Relaxed structures from a DFT study of Ir (Fm-3m); in shear on (001) along [100]

They can include metastable forms, forms that only their symmetry keeps from distorting, and reference structures, such as a clean host or a free molecule. Many lattices were held, and may come from another functional.

The crystal (Ir), relaxed in r2SCAN with its shear strain held at 1.4% and its other strains free:
{"group": "Immm", "cell": {"a": 2.699, "b": 2.737, "c": 3.843}, "sites": [["Ir", "2a", 0, 0, 0]]}

The crystal (Ir), relaxed in r2SCAN with its shear strain held at 3.5% and its other strains free:
{"group": "C2/m", "cell": {"a": 3.846, "b": 3.839, "c": 2.674, "beta": 133.95}, "sites": [["Ir", "2a", 0, 0, 0]]}

The crystal (Ir), relaxed in r2SCAN with its shear strain held at 7% and its other strains free:
{"group": "C2/m", "cell": {"a": 3.854, "b": 3.825, "c": 2.638, "beta": 132.8}, "sites": [["Ir", "2a", 0, 0, 0]]}

The crystal (Ir), relaxed in r2SCAN with its shear strain held at 10.5% and its other strains free:
{"group": "C2/m", "cell": {"a": 3.869, "b": 3.8, "c": 2.611, "beta": 131.59}, "sites": [["Ir", "2a", 0, 0, 0]]}

The crystal (Ir), relaxed in r2SCAN with its shear strain held at 17.5% and its other strains free:
{"group": "C2/m", "cell": {"a": 3.95, "b": 3.68, "c": 2.59, "beta": 129.24}, "sites": [["Ir", "2a", 0, 0, 0]]}

The crystal (Ir), relaxed in r2SCAN with its shear strain held at 12.25% and its other strains free:
{"group": "C2/m", "cell": {"a": 3.884, "b": 3.779, "c": 2.601, "beta": 131.0}, "sites": [["Ir", "2a", 0, 0, 0]]}

The crystal (Ir), relaxed in r2SCAN with its shear strain held at 15.75% and its other strains free:
{"group": "C2/m", "cell": {"a": 3.925, "b": 3.719, "c": 2.591, "beta": 129.84}, "sites": [["Ir", "2a", 0, 0, 0]]}

The crystal (Ir), relaxed in r2SCAN with its shear strain held at 14% and its other strains free:
{"group": "C2/m", "cell": {"a": 3.902, "b": 3.752, "c": 2.595, "beta": 130.41}, "sites": [["Ir", "2a", 0, 0, 0]]}

The crystal (Ir), relaxed in PBEsol with its shear strain held at 1.4% and its other strains free:
{"group": "Immm", "cell": {"a": 2.69, "b": 2.728, "c": 3.829}, "sites": [["Ir", "2a", 0, 0, 0]]}

The crystal (Ir), relaxed in PBEsol with its shear strain held at 3.5% and its other strains free:
{"group": "C2/m", "cell": {"a": 3.832, "b": 3.825, "c": 2.664, "beta": 133.95}, "sites": [["Ir", "2a", 0, 0, 0]]}

The crystal (Ir), relaxed in PBEsol with its shear strain held at 7% and its other strains free:
{"group": "C2/m", "cell": {"a": 3.84, "b": 3.811, "c": 2.629, "beta": 132.8}, "sites": [["Ir", "2a", 0, 0, 0]]}

The crystal (Ir), relaxed in PBEsol with its shear strain held at 10.5% and its other strains free:
{"group": "C2/m", "cell": {"a": 3.855, "b": 3.786, "c": 2.601, "beta": 131.58}, "sites": [["Ir", "2a", 0, 0, 0]]}

The crystal (Ir), relaxed in PBEsol with its shear strain held at 17.5% and its other strains free:
{"group": "C2/m", "cell": {"a": 3.932, "b": 3.665, "c": 2.581, "beta": 129.19}, "sites": [["Ir", "2a", 0, 0, 0]]}

The crystal (Ir), relaxed in PBEsol with its shear strain held at 12.25% and its other strains free:
{"group": "C2/m", "cell": {"a": 3.869, "b": 3.765, "c": 2.592, "beta": 130.98}, "sites": [["Ir", "2a", 0, 0, 0]]}

The crystal (Ir), relaxed in PBEsol with its shear strain held at 15.75% and its other strains free:
{"group": "C2/m", "cell": {"a": 3.908, "b": 3.706, "c": 2.582, "beta": 129.79}, "sites": [["Ir", "2a", 0, 0, 0]]}

The crystal (Ir), relaxed in PBEsol with its shear strain held at 14% and its other strains free:
{"group": "C2/m", "cell": {"a": 3.885, "b": 3.739, "c": 2.585, "beta": 130.38}, "sites": [["Ir", "2a", 0, 0, 0]]}

The crystal (Ir), relaxed in RPBE with its shear strain held at 1.4% and its other strains free:
{"group": "Immm", "cell": {"a": 2.729, "b": 2.767, "c": 3.885}, "sites": [["Ir", "2a", 0, 0, 0]]}

The crystal (Ir), relaxed in RPBE with its shear strain held at 3.5% and its other strains free:
{"group": "C2/m", "cell": {"a": 3.888, "b": 3.881, "c": 2.703, "beta": 133.95}, "sites": [["Ir", "2a", 0, 0, 0]]}

The crystal (Ir), relaxed in RPBE with its shear strain held at 7% and its other strains free:
{"group": "C2/m", "cell": {"a": 3.897, "b": 3.867, "c": 2.667, "beta": 132.8}, "sites": [["Ir", "2a", 0, 0, 0]]}

The crystal (Ir), relaxed in RPBE with its shear strain held at 10.5% and its other strains free:
{"group": "C2/m", "cell": {"a": 3.912, "b": 3.842, "c": 2.639, "beta": 131.59}, "sites": [["Ir", "2a", 0, 0, 0]]}

The crystal (Ir), relaxed in RPBE with its shear strain held at 17.5% and its other strains free:
{"group": "C2/m", "cell": {"a": 3.994, "b": 3.718, "c": 2.62, "beta": 129.23}, "sites": [["Ir", "2a", 0, 0, 0]]}

The crystal (Ir), relaxed in RPBE with its shear strain held at 12.25% and its other strains free:
{"group": "C2/m", "cell": {"a": 3.927, "b": 3.82, "c": 2.63, "beta": 131.0}, "sites": [["Ir", "2a", 0, 0, 0]]}

The crystal (Ir), relaxed in RPBE with its shear strain held at 15.75% and its other strains free:
{"group": "C2/m", "cell": {"a": 3.967, "b": 3.76, "c": 2.62, "beta": 129.82}, "sites": [["Ir", "2a", 0, 0, 0]]}

The crystal (Ir), relaxed in RPBE with its shear strain held at 14% and its other strains free:
{"group": "C2/m", "cell": {"a": 3.945, "b": 3.793, "c": 2.624, "beta": 130.41}, "sites": [["Ir", "2a", 0, 0, 0]]}
